Relaxed surfaces of CaOF (P21/m)

Miller indices refer to the conventional cell with roughly a = 5.9 Å, b = 4.2 Å, c = 6.2 Å, beta = 92.0°. A slab's termination, or an adsorbate's site, needn't be the most stable one. Unless it was free, the lattice is the bulk crystal's, which may come from another functional.

A (100) slab (8 Ca, 8 F and 8 O atoms), relaxed in r2SCAN+rVV10:
24
Lattice="4.1774 0 0 0 6.1792 0 0 0 25.5825" pbc="T T F"
F 3.133 0.533 7.636
F 1.044 2.443 7.611
Ca 1.044 0.134 8.411
Ca 3.133 2.708 8.46
O 2.385 4.64 9.562
O 3.881 4.64 9.562
O 0.299 1.523 10.163
O 1.79 1.523 10.163
Ca 1.044 3.434 11.276
Ca 3.133 6.093 11.303
F 3.133 3.849 12.187
F 1.044 5.603 12.154
F 3.133 0.779 13.429
F 1.044 2.533 13.396
Ca 1.044 0.29 14.279
Ca 3.133 2.949 14.306
O 2.387 4.86 15.42
O 3.879 4.86 15.42
O 0.296 1.743 16.02
O 1.793 1.743 16.02
Ca 1.044 3.675 17.123
Ca 3.133 0.069 17.172
F 1.044 5.85 17.947
F 3.133 3.94 17.972

A (111) slab (16 Ca, 16 F and 16 O atoms), relaxed in r2SCAN+rVV10:
48
Lattice="7.212 0 0 2.2452 7.1128 0 0 0 26.6273" pbc="T T F"
F 7.246 5.644 7.651
F 6.091 2.847 8.118
O 3.175 3.787 8.228
O 2.394 0.201 8.424
Ca 5.362 5.042 8.659
Ca 0.648 1.684 8.909
Ca 4.187 1.813 8.91
Ca 1.719 5.433 9.031
O 2.33 3.23 9.334
O 3.797 6.684 9.498
F 6.004 0.515 9.567
F 6.984 5.254 10.288
F 4.877 3.546 10.466
F 3.669 1.157 11.04
O 0.773 2.154 11.182
O 2.322 5.568 11.453
Ca 2.909 3.319 11.681
Ca 7.678 7.002 11.779
Ca 1.776 0.084 11.851
Ca 6.546 3.808 12.015
O 7.113 1.535 12.219
O 8.682 4.966 12.521
F 5.792 5.954 12.609
F 4.579 3.591 13.223
F 2.458 1.833 13.405
F 3.491 6.582 14.018
O 5.568 0.457 14.106
O 7.136 3.888 14.409
Ca 7.703 1.616 14.612
Ca 5.262 5.339 14.776
Ca 8.816 5.534 14.848
Ca 4.128 2.105 14.946
O 6.961 6.968 15.175
O 6.264 3.269 15.445
F 3.368 4.267 15.588
F 2.161 1.877 16.162
F 0.054 0.169 16.34
F 8.245 4.908 17.061
O 5.485 5.852 17.129
O 4.708 2.193 17.294
Ca 7.564 7.103 17.596
Ca 2.851 3.61 17.717
Ca 6.389 3.74 17.718
Ca 1.676 0.382 17.968
O 4.643 5.222 18.203
O 3.862 1.636 18.399
F 0.946 2.576 18.509
F 9.248 6.892 18.976

A (10-1) slab (12 Ca, 12 F and 12 O atoms), relaxed in r2SCAN+rVV10:
36
Lattice="4.1774 0 0 0 8.3802 0 0 0 26.2285" pbc="T T F"
F 3.133 6.289 7.499
O 2.393 3.417 7.613
O 3.873 3.417 7.613
Ca 1.044 5.364 7.781
Ca 1.044 1.571 8.019
F 1.044 7.725 8.595
F 3.133 1.099 8.867
Ca 3.133 7.331 9.61
Ca 3.133 3.387 9.825
O 0.3 5.338 10.044
O 1.789 5.338 10.044
F 1.044 2.41 10.097
O 2.387 7.904 11.798
O 3.88 7.904 11.798
F 3.133 2.419 11.915
Ca 1.044 1.473 12.168
Ca 1.044 5.862 12.193
F 1.044 3.731 13.076
F 3.133 5.513 13.153
Ca 3.133 3.382 14.035
Ca 3.133 7.772 14.061
F 1.044 6.826 14.313
O 0.298 1.34 14.43
O 1.791 1.34 14.43
F 3.133 6.834 16.132
O 2.389 3.907 16.185
O 3.878 3.907 16.185
Ca 1.044 5.857 16.404
Ca 1.044 1.913 16.618
F 1.044 8.145 17.361
F 3.133 1.519 17.634
Ca 3.133 7.673 18.21
Ca 3.133 3.88 18.448
O 0.305 5.828 18.615
O 1.784 5.828 18.615
F 1.044 2.955 18.73

A (20-1) slab (16 Ca, 16 F and 16 O atoms), relaxed in r2SCAN+rVV10:
48
Lattice="4.1774 0 0 0 13.5003 0 0 0 26.7222" pbc="T T F"
F 3.133 1.414 7.587
Ca 1.044 0.651 8.1
F 1.044 3.202 8.364
O 2.393 12.22 8.542
O 3.873 12.22 8.542
Ca 3.133 3.021 9.22
Ca 1.044 10.59 9.478
F 3.133 6.992 10.177
O 0.3 1.264 10.286
O 1.789 1.264 10.286
F 3.133 10.379 10.437
Ca 1.044 6.264 10.747
Ca 3.133 12.857 10.653
F 1.044 8.677 10.806
O 2.386 4.306 11.066
O 3.88 4.306 11.066
F 1.044 11.986 11.225
Ca 3.133 8.638 11.891
Ca 1.044 2.485 12.107
O 0.299 6.861 12.916
O 1.79 6.861 12.916
F 3.133 12.588 12.94
F 3.133 2.468 13.124
Ca 3.133 4.893 13.236
Ca 1.044 11.797 13.486
F 1.044 0.722 13.598
F 1.044 4.102 13.782
O 2.387 9.829 13.806
O 3.879 9.829 13.806
Ca 3.133 0.704 14.616
Ca 1.044 8.051 14.831
F 3.133 4.704 15.497
O 0.297 12.384 15.656
O 1.791 12.384 15.656
F 3.133 8.013 15.917
Ca 3.133 10.426 15.975
Ca 1.044 3.833 16.069
F 1.044 6.311 16.285
O 2.389 1.926 16.436
O 3.878 1.926 16.436
F 1.044 9.698 16.545
Ca 3.133 6.1 17.244
Ca 1.044 0.168 17.502
O 0.304 4.47 18.18
O 1.785 4.47 18.18
F 3.133 13.488 18.358
Ca 3.133 2.539 18.622
F 1.044 1.776 19.135
